Relaxed structures from a DFT study of B on C's site at the C core of the basal 30° Shockley partial in SiC (P63mc)

They can include metastable forms and reference structures, such as a clean host or a free molecule. Learned potentials proposed many of the starting structures, and made any amorphous part.

The defect in the dipole's cell (BC447Si448, charge -1), relaxed in r2SCAN:
896
Lattice="19.1785 -20.1684 -0.681 18.2296 20.1684 0.7312 0 0 12.3107" pbc="T T T"
Si 11.853 0.257 0.048
Si 17.151 0.311 0.033
Si 20.818 -2.199 0.133
C 15.41 -0.329 0.092
C 17.267 -17.957 0.192
Si 20.833 -17.332 0.196
C 20.884 -15.44 0.25
C 20.898 -5.353 0.242
Si 19.105 -4.728 0.229
C 19.055 -2.834 0.158
C 24.433 -2.8 0.185
Si 15.491 -2.217 0.194
Si 26.209 -2.137 0.197
C 15.551 -15.435 0.286
Si 19.112 -14.808 0.26
C 19.139 -12.913 0.291
C 24.5 -12.924 0.314
Si 15.584 -12.288 0.325
Si 20.924 -12.289 0.292
C 15.593 -10.405 0.325
C 20.932 -10.397 0.303
Si 17.369 -9.771 0.302
Si 22.713 -9.761 0.324
C 17.363 -7.88 0.285
C 22.706 -7.86 0.318
Si 15.582 -7.26 0.299
Si 20.918 -7.243 0.284
C 15.564 -5.377 0.272
Si 13.781 -4.754 0.31
Si 24.473 -4.696 0.278
C 13.746 -2.865 0.276
Si 10.255 -2.307 0.348
C 13.805 -12.905 0.364
C 10.257 -10.393 0.428
C 26.287 -10.402 0.384
Si 12.037 -9.775 0.376
C 12.033 -7.896 0.357
Si 10.252 -7.286 0.418
Si 26.285 -7.211 0.392
C 10.248 -5.421 0.425
C 26.281 -5.299 0.359
Si 28.071 -9.768 0.451
C 28.067 -7.855 0.477
Si 8.481 -4.781 0.496
Si 29.895 -4.699 0.543
C 8.487 -2.907 0.538
C 31.673 -5.35 0.596
C 29.939 -2.801 0.603
Si 5 -2.218 0.65
Si 8.67 0.239 0.613
C 3.218 -2.844 0.666
Si 31.753 -2.192 0.69
C 5.06 -0.324 0.756
C 31.879 -0.297 0.837
Si 3.319 0.313 0.78
Si 35.419 0.321 0.838
Si 30.142 0.344 0.91
C 3.419 2.205 0.875
Si 7.049 2.786 0.937
C 8.84 2.119 0.991
C 30.202 2.242 1.025
Si 33.738 2.845 0.961
C 7.086 4.688 0.996
Si 5.302 5.339 0.964
Si 7.111 7.86 1.04
Si 28.48 2.971 1.142
Si 10.697 5.294 1.12
Si 32.017 5.374 1.07
C 10.69 7.213 1.124
C 28.49 4.826 1.163
Si 26.71 5.42 1.241
C 26.708 7.296 1.232
Si 12.472 7.852 1.205
Si 28.488 7.904 1.173
C 12.464 9.755 1.216
Si 24.926 10.399 1.228
C 24.928 12.278 1.224
Si 12.472 12.923 1.248
C 24.999 2.252 1.315
Si 12.521 2.779 1.345
C 12.498 4.684 1.256
C 23.183 4.752 1.322
Si 16.077 5.349 1.326
Si 21.404 5.373 1.342
C 16.054 7.247 1.283
C 21.384 7.264 1.309
Si 17.828 7.876 1.304
Si 23.154 7.897 1.284
C 17.818 9.766 1.292
C 23.149 9.775 1.266
Si 14.248 10.389 1.261
Si 19.597 10.399 1.292
C 14.253 12.291 1.282
C 19.603 12.293 1.3
Si 17.828 12.915 1.308
Si 23.16 12.91 1.27
C 17.852 14.805 1.339
C 23.174 14.792 1.301
Si 16.081 15.438 1.339
Si 21.412 15.433 1.337
Si 25.074 0.352 1.437
C 14.344 2.189 1.421
C 19.71 2.216 1.428
Si 17.92 2.837 1.426
Si 23.224 2.865 1.371
C 17.867 4.727 1.358
C 16.131 17.334 1.4
Si 17.922 17.964 1.417
C 23.345 -0.297 1.526
Si 19.811 0.321 1.536
C 17.999 19.859 1.496
C 18.068 -0.321 1.577
Si 14.458 0.295 1.602
C 19.927 -17.958 1.721
Si 18.165 -17.328 1.739
C 16.398 -2.847 1.732
C 21.732 -2.822 1.695
Si 18.152 -2.21 1.686
Si 23.502 -2.181 1.689
C 12.685 -0.352 1.699
C 18.213 -15.439 1.794
Si 16.445 -14.805 1.824
Si 21.791 -14.815 1.798
C 21.817 -12.915 1.829
Si 18.251 -12.289 1.835
C 18.26 -10.402 1.84
Si 20.038 -9.767 1.839
C 14.696 -7.883 1.847
C 20.031 -7.871 1.825
Si 18.248 -7.252 1.816
C 18.227 -5.365 1.78
C 23.583 -5.334 1.819
Si 16.441 -4.738 1.792
Si 21.782 -4.717 1.775
C 27.207 -2.721 1.816
Si 12.83 -2.233 1.808
C 16.47 -12.913 1.855
Si 12.923 -12.275 1.914
Si 23.606 -12.294 1.851
C 12.928 -10.4 1.907
C 23.609 -10.395 1.869
Si 14.702 -9.771 1.867
Si 25.394 -9.76 1.914
C 25.388 -7.847 1.92
Si 12.913 -7.266 1.883
Si 23.598 -7.23 1.861
C 12.897 -5.384 1.867
Si 11.115 -4.759 1.945
Si 27.191 -4.654 1.904
Si 9.364 -9.775 1.975
C 9.361 -7.903 1.963
Si 7.59 -7.275 2.022
Si 28.965 -7.224 2.034
C 7.597 -5.402 2.046
C 11.073 -2.847 1.959
C 28.976 -5.317 2.051
Si 5.84 -4.748 2.105
Si 7.666 -2.255 2.117
Si 29.052 -2.16 2.144
Si 32.581 -4.722 2.16
C 5.873 -2.856 2.165
C 32.631 -2.825 2.228
Si 2.347 -2.208 2.216
C 7.808 -0.364 2.211
Si 34.431 -2.201 2.266
C 2.412 -0.313 2.296
Si 0.663 0.319 2.317
Si 6.02 0.286 2.283
Si 27.636 0.55 2.347
C 34.518 -0.306 2.365
Si 32.761 0.329 2.402
C 6.12 2.177 2.446
Si 4.343 2.82 2.43
C 29.274 -0.294 2.455
C 32.844 2.219 2.496
C 4.392 4.715 2.488
Si 9.778 2.723 2.615
Si 31.092 2.861 2.566
C 9.791 4.646 2.625
C 31.124 4.749 2.615
Si 8 5.308 2.558
C 8.007 7.223 2.585
C 27.62 2.368 2.705
Si 29.37 5.418 2.694
C 29.376 7.294 2.704
Si 9.793 7.848 2.652
C 9.787 9.756 2.679
Si 11.569 10.392 2.745
Si 25.852 2.918 2.825
C 25.828 4.79 2.798
Si 13.394 5.327 2.796
Si 24.054 5.397 2.845
C 13.376 7.232 2.759
C 18.722 7.256 2.85
C 24.043 7.281 2.821
Si 15.154 7.865 2.81
Si 20.494 7.885 2.846
Si 25.817 7.903 2.777
C 15.144 9.76 2.806
C 20.486 9.77 2.83
C 25.815 9.775 2.759
Si 16.925 10.394 2.829
Si 22.262 10.403 2.809
C 11.569 12.301 2.772
C 16.932 12.291 2.842
C 22.267 12.29 2.811
Si 15.153 12.915 2.83
Si 20.496 12.916 2.839
C 11.607 2.134 2.891
C 22.359 2.23 2.93
Si 15.239 2.822 2.947
C 15.193 4.714 2.866
C 20.529 4.736 2.893
Si 18.746 5.361 2.889
C 15.178 14.808 2.862
C 20.516 14.802 2.87
Si 18.749 15.436 2.888
C 18.793 17.33 2.946
C 26.056 -0.247 2.99
Si 22.449 0.335 3.047
C 17.042 2.206 2.974
Si 20.579 2.848 2.952
C 15.415 -0.335 3.134
C 20.705 -0.311 3.093
Si 17.155 0.31 3.09
C 19.054 -2.834 3.239
Si 20.816 -2.199 3.213
C 17.267 -17.957 3.269
Si 20.835 -17.333 3.272
C 20.886 -15.441 3.327
Si 19.113 -14.809 3.337
C 15.565 -5.378 3.346
C 20.897 -5.354 3.321
Si 19.105 -4.728 3.308
C 13.749 -2.87 3.334
C 24.449 -2.787 3.262
Si 15.494 -2.222 3.259
Si 26.237 -2.118 3.28
Si 11.797 0.249 3.288
C 15.551 -15.435 3.363
C 13.806 -12.905 3.442
C 19.14 -12.913 3.369
C 24.499 -12.923 3.392
Si 15.584 -12.288 3.401
Si 20.925 -12.29 3.369
C 15.593 -10.405 3.4
C 20.932 -10.398 3.38
Si 17.369 -9.772 3.379
Si 22.714 -9.763 3.401
C 12.033 -7.895 3.434
C 17.363 -7.88 3.361
C 22.706 -7.862 3.395
Si 15.583 -7.261 3.376
Si 20.918 -7.244 3.362
C 26.283 -5.299 3.435
Si 13.783 -4.758 3.384
Si 24.48 -4.689 3.355
C 10.257 -10.392 3.506
C 26.287 -10.402 3.462
Si 12.036 -9.775 3.452
Si 28.071 -9.768 3.528
Si 10.252 -7.288 3.486
Si 26.285 -7.211 3.469
C 10.247 -5.421 3.493
C 28.067 -7.855 3.554
Si 8.477 -4.79 3.585
Si 29.894 -4.7 3.626
C 8.474 -2.918 3.647
Si 10.233 -2.32 3.596
C 31.672 -5.35 3.675
C 3.217 -2.844 3.738
C 29.935 -2.803 3.694
Si 5 -2.22 3.721
Si 31.748 -2.187 3.774
C 5.074 -0.326 3.797
Si 3.325 0.312 3.837
Si 8.591 0.258 3.845
C 31.859 -0.293 3.933
Si 35.42 0.321 3.916
C 3.424 2.203 3.949
Si 30.102 0.352 4.005
Si 7.036 2.8 4.024
Si 33.738 2.846 4.038
Si 5.3 5.342 4.043
C 8.812 2.138 4.086
C 30.204 2.24 4.109
C 7.081 4.696 4.076
Si 32.018 5.374 4.147
Si 7.111 7.859 4.118
C 10.219 -0.509 4.157
Si 28.474 2.927 4.229
C 28.486 4.802 4.245
Si 10.699 5.294 4.195
C 10.691 7.213 4.2
C 12.504 4.689 4.327
Si 26.712 5.415 4.319
C 26.709 7.293 4.309
Si 12.473 7.852 4.281
Si 28.487 7.906 4.251
C 12.465 9.755 4.293
C 23.149 9.776 4.343
Si 14.248 10.39 4.339
Si 24.927 10.4 4.305
C 24.928 12.28 4.3
Si 12.472 12.923 4.325
Si 23.159 12.91 4.345
C 24.999 2.261 4.39
Si 12.536 2.793 4.421
Si 23.225 2.866 4.447
C 17.866 4.726 4.435
C 23.183 4.753 4.399
Si 16.076 5.348 4.404
Si 21.405 5.373 4.419
C 16.053 7.246 4.36
C 21.384 7.265 4.387
Si 17.828 7.876 4.381
Si 23.154 7.897 4.361
C 17.818 9.766 4.37
Si 19.597 10.399 4.37
C 14.253 12.292 4.359
C 19.603 12.292 4.378
Si 17.828 12.915 4.386
C 17.852 14.805 4.417
C 23.173 14.792 4.374
Si 16.081 15.438 4.416
Si 21.411 15.432 4.413
Si 25.114 0.37 4.498
C 14.36 2.191 4.492
C 19.708 2.215 4.506
Si 17.917 2.835 4.504
C 16.131 17.333 4.477
Si 17.921 17.964 4.495
C 23.366 -0.289 4.587
Si 19.801 0.32 4.614
C 17.998 19.859 4.575
C 12.85 -0.368 4.747
C 18.05 -0.32 4.655
Si 14.54 0.295 4.661
C 19.929 -17.959 4.798
Si 18.166 -17.33 4.817
C 16.389 -2.844 4.811
C 21.736 -2.82 4.77
Si 18.146 -2.209 4.764
Si 23.507 -2.174 4.762
C 18.213 -15.439 4.871
Si 16.445 -14.805 4.902
Si 21.789 -14.811 4.876
C 16.47 -12.913 4.932
C 21.816 -12.913 4.907
Si 18.251 -12.289 4.912
Si 23.606 -12.294 4.929
C 18.259 -10.402 4.917
C 23.609 -10.395 4.947
Si 14.707 -9.777 4.945
Si 20.038 -9.767 4.916
C 14.706 -7.895 4.924
C 20.03 -7.872 4.902
Si 18.246 -7.252 4.894
Si 23.598 -7.23 4.937
C 12.929 -5.421 4.944
C 18.224 -5.364 4.858
C 23.584 -5.334 4.894
Si 16.437 -4.737 4.871
Si 21.785 -4.716 4.852
C 27.198 -2.731 4.897
Si 12.875 -2.263 4.881
Si 12.924 -12.275 4.991
C 12.929 -10.399 4.984
Si 25.394 -9.76 4.991
C 9.364 -7.896 5.04
C 25.388 -7.846 4.997
Si 12.93 -7.286 4.961
Si 11.153 -4.839 5.018
Si 27.189 -4.658 4.982
C 11.169 -3.011 5.02
Si 9.365 -9.772 5.053
Si 7.588 -7.277 5.101
Si 28.965 -7.226 5.112
C 7.589 -5.407 5.126
C 28.973 -5.321 5.13
Si 5.829 -4.755 5.184
Si 32.583 -4.724 5.236
C 5.842 -2.869 5.244
Si 7.605 -2.251 5.201
Si 29.022 -2.148 5.223
C 32.636 -2.828 5.303
Si 2.353 -2.208 5.294
Si 34.433 -2.201 5.343
C 7.613 -0.359 5.3
C 2.429 -0.313 5.37
C 34.525 -0.306 5.441
Si 0.671 0.318 5.393
Si 5.927 0.301 5.372
C 29.162 -0.263 5.516
Si 32.773 0.33 5.471
C 6.099 2.189 5.526
Si 4.333 2.83 5.511
C 32.847 2.22 5.573
Si 31.096 2.863 5.64
C 4.386 4.721 5.566
Si 8.003 5.308 5.637
Si 9.801 2.735 5.689
C 9.797 4.653 5.702
C 31.126 4.751 5.691
C 8.008 7.223 5.663
Si 9.793 7.848 5.73
C 27.591 2.372 5.778
Si 29.371 5.42 5.763
C 13.376 7.233 5.836
C 29.377 7.295 5.778
C 9.787 9.757 5.756
C 25.816 9.776 5.836
Si 11.569 10.392 5.823
C 11.569 12.301 5.849
C 10.247 -0.517 5.908
Si 25.838 2.928 5.9
C 15.192 4.715 5.945
C 25.822 4.797 5.877
Si 13.394 5.329 5.876
Si 24.051 5.4 5.922
C 18.722 7.256 5.927
C 24.042 7.283 5.898
Si 15.154 7.866 5.887
Si 20.494 7.885 5.923
Si 25.817 7.904 5.854
C 15.144 9.76 5.884
C 20.486 9.771 5.907
Si 16.926 10.394 5.906
Si 22.263 10.403 5.887
C 16.932 12.291 5.92
C 22.268 12.291 5.889
Si 15.153 12.915 5.908
Si 20.496 12.916 5.917
C 15.179 14.807 5.94
C 20.517 14.802 5.948
C 25.949 -0.285 6.047
C 11.642 2.156 5.953
C 22.362 2.23 6.007
Si 15.238 2.822 6.028
Si 20.58 2.847 6.029
C 20.53 4.736 5.97
Si 18.746 5.36 5.966
Si 18.75 15.437 5.966
C 18.795 17.331 6.023
Si 22.459 0.335 6.114
Si 27.59 0.554 6.142
C 17.041 2.207 6.055
C 15.407 -0.33 6.238
C 20.712 -0.311 6.166
Si 11.876 0.263 6.202
Si 17.151 0.311 6.184
C 17.267 -17.957 6.347
C 19.055 -2.834 6.314
C 24.433 -2.8 6.341
Si 15.493 -2.218 6.347
Si 20.818 -2.199 6.289
Si 20.833 -17.332 6.351
C 15.551 -15.435 6.441
C 20.884 -15.441 6.404
Si 19.112 -14.808 6.415
C 19.139 -12.913 6.446
Si 20.925 -12.289 6.447
C 17.363 -7.88 6.44
Si 20.918 -7.243 6.439
C 15.565 -5.377 6.427
C 20.898 -5.353 6.398
Si 19.105 -4.728 6.385
Si 24.473 -4.696 6.434
C 13.748 -2.865 6.429
Si 26.209 -2.137 6.352
C 13.805 -12.905 6.52
C 24.5 -12.925 6.47
Si 15.584 -12.288 6.48
C 15.593 -10.405 6.48
C 20.932 -10.397 6.458
C 26.287 -10.402 6.539
Si 12.037 -9.775 6.531
Si 17.369 -9.772 6.458
Si 22.714 -9.762 6.479
C 12.034 -7.896 6.512
C 22.706 -7.86 6.473
Si 15.582 -7.26 6.454
Si 26.285 -7.211 6.547
C 26.281 -5.299 6.514
Si 13.782 -4.756 6.467
Si 10.255 -2.324 6.497
C 10.257 -10.394 6.583
Si 28.071 -9.768 6.606
C 28.067 -7.855 6.632
Si 10.252 -7.288 6.572
C 10.248 -5.422 6.575
Si 8.48 -4.785 6.653
Si 29.895 -4.699 6.699
C 8.486 -2.908 6.692
C 31.673 -5.35 6.752
C 3.216 -2.845 6.821
C 29.939 -2.801 6.759
Si 4.996 -2.22 6.807
Si 31.753 -2.192 6.845
Si 8.662 0.243 6.758
C 5.059 -0.326 6.902
Si 3.318 0.313 6.931
C 31.879 -0.297 6.992
Si 35.419 0.321 6.993
C 3.419 2.204 7.029
Si 30.142 0.344 7.066
C 8.848 2.114 7.147
Si 7.051 2.785 7.097
Si 33.738 2.845 7.117
Si 5.303 5.338 7.121
C 30.202 2.242 7.181
C 7.089 4.686 7.152
Si 32.017 5.374 7.225
Si 7.112 7.86 7.196
Si 28.48 2.971 7.297
C 28.49 4.826 7.319
Si 10.699 5.298 7.277
C 10.69 7.216 7.278
Si 28.488 7.904 7.328
C 12.502 4.696 7.406
Si 26.71 5.42 7.396
C 16.053 7.247 7.438
C 26.708 7.296 7.387
Si 12.473 7.853 7.36
Si 23.153 7.897 7.44
C 12.465 9.755 7.37
C 17.818 9.766 7.447
C 23.149 9.775 7.421
Si 14.249 10.39 7.416
Si 19.597 10.399 7.448
Si 24.926 10.398 7.383
C 14.253 12.292 7.437
C 24.927 12.277 7.378
Si 12.472 12.923 7.403
Si 23.159 12.909 7.425
C 24.999 2.252 7.471
Si 12.531 2.798 7.504
Si 23.224 2.865 7.527
C 17.867 4.727 7.513
C 23.183 4.752 7.477
Si 16.077 5.349 7.482
Si 21.404 5.372 7.498
C 21.384 7.264 7.465
Si 17.828 7.876 7.459
C 19.603 12.293 7.455
Si 17.828 12.915 7.464
C 17.852 14.805 7.495
C 23.172 14.791 7.456
Si 16.081 15.438 7.494
Si 21.41 15.432 7.492
Si 25.074 0.352 7.592
C 14.349 2.193 7.573
C 19.709 2.216 7.583
Si 17.919 2.836 7.581
C 16.13 17.334 7.555
Si 17.921 17.964 7.573
C 18.064 -0.321 7.73
C 23.345 -0.297 7.682
Si 14.46 0.297 7.748
Si 19.809 0.32 7.69
C 17.998 19.859 7.651
Si 18.15 -2.209 7.841
Si 23.501 -2.181 7.845
C 12.693 -0.349 7.83
C 19.927 -17.958 7.876
Si 18.165 -17.329 7.894
C 18.213 -15.439 7.949
C 18.227 -5.365 7.936
Si 16.44 -4.738 7.948
Si 21.782 -4.717 7.931
C 16.396 -2.846 7.888
C 21.732 -2.822 7.851
Si 16.445 -14.805 7.979
Si 21.791 -14.814 7.953
C 16.47 -12.913 8.01
C 21.816 -12.914 7.984
Si 18.251 -12.289 7.99
Si 23.605 -12.292 8.006
C 18.26 -10.402 7.995
C 23.609 -10.394 8.024
Si 14.703 -9.772 8.022
Si 20.038 -9.767 7.994
C 14.697 -7.884 8.002
C 20.031 -7.871 7.98
Si 12.915 -7.268 8.039
Si 18.247 -7.252 7.972
Si 23.597 -7.23 8.016
C 12.899 -5.387 8.022
C 23.582 -5.334 7.975
C 27.207 -2.721 7.971
Si 12.826 -2.232 7.961
Si 12.924 -12.275 8.069
C 12.928 -10.4 8.062
Si 9.364 -9.775 8.131
Si 25.393 -9.759 8.069
C 9.362 -7.903 8.117
C 25.388 -7.847 8.075
Si 11.117 -4.764 8.095
Si 27.191 -4.654 8.059
C 11.078 -2.861 8.092
Si 7.589 -7.277 8.177
Si 28.966 -7.224 8.189
C 7.596 -5.408 8.198
C 28.976 -5.317 8.206
Si 5.84 -4.749 8.261
Si 32.581 -4.722 8.315
C 5.87 -2.858 8.318
Si 7.664 -2.256 8.279
Si 29.052 -2.16 8.299
C 7.789 -0.364 8.34
C 32.631 -2.825 8.383
Si 2.348 -2.208 8.372
Si 34.431 -2.201 8.422
C 2.414 -0.313 8.449
Si 6.016 0.288 8.431
C 34.519 -0.306 8.521
Si 0.665 0.319 8.472
Si 27.636 0.55 8.503
C 29.274 -0.294 8.61
Si 32.761 0.329 8.557
C 6.116 2.18 8.6
Si 4.341 2.821 8.585
C 4.39 4.717 8.643
C 32.844 2.219 8.651
Si 31.092 2.861 8.722
Si 8.001 5.31 8.716
C 8.007 7.226 8.74
Si 9.787 2.725 8.781
C 9.791 4.652 8.779
C 31.124 4.749 8.77
Si 29.37 5.418 8.85
Si 9.793 7.849 8.808
C 9.787 9.757 8.834
C 27.62 2.368 8.861
C 13.376 7.234 8.915
C 29.376 7.294 8.859
Si 25.817 7.903 8.933
C 25.815 9.775 8.914
Si 11.569 10.392 8.9
C 11.569 12.301 8.927
C 11.631 2.17 9.032
Si 25.852 2.918 8.98
C 15.193 4.715 9.021
C 20.528 4.736 9.048
C 25.828 4.79 8.953
Si 13.394 5.33 8.954
Si 18.745 5.36 9.045
Si 24.054 5.397 9
C 18.721 7.256 9.005
C 24.043 7.281 8.976
Si 15.154 7.866 8.965
Si 20.493 7.885 9.001
C 15.144 9.76 8.962
C 20.486 9.77 8.985
Si 16.926 10.394 8.984
Si 22.262 10.403 8.965
C 16.932 12.292 8.998
C 22.267 12.29 8.967
Si 15.153 12.915 8.986
Si 20.496 12.916 8.995
C 15.178 14.808 9.017
C 20.516 14.802 9.026
Si 18.75 15.436 9.043
C 26.056 -0.247 9.146
C 17.042 2.207 9.13
C 22.358 2.23 9.085
Si 15.24 2.823 9.104
Si 20.578 2.847 9.108
C 18.793 17.33 9.101
C 20.703 -0.311 9.248
Si 17.151 0.31 9.245
Si 22.447 0.335 9.202
C 15.409 -0.332 9.287
C 17.267 -17.957 9.424
Si 20.834 -17.332 9.427
C 19.052 -2.834 9.395
C 24.449 -2.787 9.417
Si 15.488 -2.22 9.414
Si 20.815 -2.199 9.369
Si 26.237 -2.118 9.436
Si 11.805 0.27 9.42
C 15.551 -15.435 9.518
C 20.885 -15.441 9.482
Si 19.112 -14.809 9.493
C 19.139 -12.913 9.524
C 24.495 -12.917 9.547
Si 20.924 -12.289 9.524
C 20.931 -10.397 9.535
Si 17.369 -9.771 9.535
C 17.363 -7.88 9.516
Si 15.582 -7.26 9.531
Si 20.918 -7.244 9.518
C 15.564 -5.376 9.501
C 20.897 -5.353 9.477
Si 13.78 -4.756 9.54
Si 19.104 -4.728 9.464
Si 24.479 -4.69 9.511
C 13.742 -2.867 9.488
C 13.806 -12.905 9.597
Si 15.585 -12.288 9.556
C 15.593 -10.405 9.555
C 26.287 -10.401 9.617
Si 12.037 -9.775 9.607
Si 22.713 -9.762 9.557
C 12.034 -7.897 9.589
C 22.706 -7.861 9.551
Si 10.253 -7.286 9.641
Si 26.285 -7.211 9.624
C 10.249 -5.422 9.647
C 26.283 -5.299 9.59
C 10.257 -10.392 9.661
Si 28.071 -9.768 9.683
C 28.067 -7.854 9.709
Si 8.474 -4.792 9.739
Si 10.235 -2.315 9.739
C 31.672 -5.35 9.83
Si 29.894 -4.7 9.781
C 8.466 -2.936 9.796
C 29.935 -2.803 9.849
C 3.218 -2.844 9.894
Si 5.002 -2.219 9.877
Si 31.748 -2.187 9.93
C 5.074 -0.324 9.95
Si 3.326 0.312 9.991
Si 8.567 0.279 9.993
C 31.859 -0.294 10.088
Si 35.421 0.321 10.071
C 3.422 2.204 10.104
Si 30.102 0.352 10.161
C 8.787 2.176 10.239
Si 7.029 2.815 10.179
Si 33.739 2.846 10.194
C 7.071 4.71 10.231
Si 5.295 5.349 10.198
C 30.204 2.24 10.265
Si 32.018 5.374 10.302
Si 7.11 7.861 10.273
B 10.241 -0.476 10.369
Si 28.474 2.927 10.384
C 28.486 4.802 10.4
Si 10.699 5.296 10.352
C 10.691 7.215 10.355
Si 12.473 7.852 10.438
Si 28.487 7.906 10.406
C 12.465 9.755 10.449
C 24.999 2.261 10.545
C 12.505 4.694 10.486
Si 26.712 5.415 10.474
C 16.052 7.246 10.516
C 21.384 7.265 10.542
C 26.709 7.293 10.465
Si 17.827 7.876 10.537
Si 23.154 7.897 10.517
C 17.818 9.766 10.525
C 23.149 9.776 10.499
Si 14.249 10.39 10.494
Si 19.597 10.399 10.525
Si 24.927 10.4 10.46
C 14.253 12.292 10.515
C 19.603 12.292 10.533
C 24.929 12.279 10.456
Si 12.472 12.923 10.481
Si 17.828 12.915 10.542
Si 23.16 12.911 10.501
C 23.174 14.792 10.53
C 14.364 2.194 10.65
Si 12.538 2.794 10.572
Si 23.225 2.866 10.602
C 17.866 4.726 10.591
C 23.182 4.753 10.554
Si 16.075 5.348 10.56
Si 21.404 5.373 10.575
C 17.852 14.805 10.573
Si 16.082 15.438 10.572
Si 21.412 15.433 10.568
C 16.131 17.333 10.633
C 23.365 -0.289 10.742
Si 25.114 0.37 10.653
C 19.707 2.215 10.662
Si 17.916 2.835 10.66
Si 17.922 17.964 10.651
C 18 19.859 10.73
C 18.047 -0.32 10.811
Si 14.541 0.297 10.825
Si 19.799 0.32 10.77
C 21.736 -2.82 10.925
Si 18.143 -2.208 10.919
Si 23.506 -2.174 10.917
C 12.865 -0.365 10.92
C 19.93 -17.959 10.953
Si 18.166 -17.33 10.972
C 18.214 -15.439 11.027
Si 21.787 -14.81 11.032
Si 18.245 -7.251 11.05
C 18.223 -5.364 11.014
C 23.584 -5.334 11.049
Si 16.435 -4.736 11.026
Si 21.784 -4.716 11.007
C 16.385 -2.842 10.966
Si 12.864 -2.254 11.039
Si 16.445 -14.805 11.057
C 16.469 -12.913 11.088
C 21.815 -12.911 11.062
Si 12.924 -12.275 11.146
Si 18.251 -12.289 11.068
Si 23.604 -12.292 11.085
C 12.929 -10.399 11.14
C 18.259 -10.401 11.073
C 23.609 -10.394 11.103
Si 14.707 -9.777 11.1
Si 20.038 -9.767 11.072
Si 25.394 -9.759 11.147
C 14.707 -7.896 11.08
C 20.03 -7.871 11.058
Si 12.931 -7.286 11.116
Si 23.598 -7.23 11.092
C 12.931 -5.425 11.099
Si 27.189 -4.658 11.137
C 27.198 -2.731 11.053
Si 9.366 -9.771 11.209
C 9.365 -7.895 11.196
C 25.388 -7.846 11.153
Si 11.154 -4.838 11.178
C 11.17 -3.022 11.189
Si 7.589 -7.277 11.258
Si 28.965 -7.226 11.267
C 7.59 -5.411 11.283
C 28.973 -5.321 11.285
Si 5.833 -4.752 11.339
Si 32.583 -4.724 11.392
C 5.846 -2.867 11.4
Si 2.355 -2.208 11.449
Si 7.614 -2.239 11.35
Si 29.022 -2.148 11.378
C 32.636 -2.828 11.458
Si 34.433 -2.201 11.498
C 2.432 -0.312 11.527
C 7.595 -0.35 11.474
Si 0.673 0.318 11.549
Si 5.922 0.306 11.531
C 34.525 -0.306 11.596
Si 32.773 0.331 11.626
C 29.161 -0.263 11.671
C 6.092 2.196 11.681
C 32.847 2.22 11.728
Si 4.33 2.834 11.666
C 4.383 4.725 11.721
Si 9.79 2.734 11.835
Si 31.096 2.863 11.796
C 31.126 4.751 11.847
Si 8 5.311 11.79
C 8.007 7.226 11.818
C 27.591 2.372 11.934
C 9.794 4.656 11.857
Si 29.371 5.42 11.919
C 29.377 7.295 11.933
Si 9.793 7.848 11.885
C 9.787 9.757 11.912
C 25.822 4.797 12.033
Si 13.392 5.325 12.034
C 13.375 7.231 11.994
Si 15.153 7.865 12.043
Si 25.818 7.904 12.009
C 15.144 9.76 12.039
C 25.816 9.777 11.992
Si 11.569 10.392 11.978
Si 22.263 10.404 12.043
C 11.569 12.301 12.005
C 22.268 12.292 12.044
C 11.635 2.155 12.104
Si 25.837 2.928 12.055
C 15.191 4.715 12.103
C 20.53 4.736 12.126
Si 18.746 5.36 12.122
Si 24.051 5.4 12.078
C 18.722 7.256 12.082
C 24.042 7.283 12.054
Si 20.494 7.885 12.079
C 20.486 9.771 12.063
Si 16.925 10.394 12.062
C 16.932 12.291 12.075
Si 15.153 12.915 12.063
Si 20.497 12.916 12.072
C 15.179 14.807 12.095
C 20.518 14.803 12.103
Si 18.751 15.437 12.121
C 10.234 -0.513 12.174
C 25.949 -0.285 12.202
C 17.041 2.207 12.213
C 22.362 2.23 12.162
Si 15.237 2.822 12.185
Si 20.58 2.847 12.185
C 18.796 17.331 12.179
C 20.711 -0.311 12.321
Si 22.459 0.335 12.269
Si 27.59 0.554 12.297
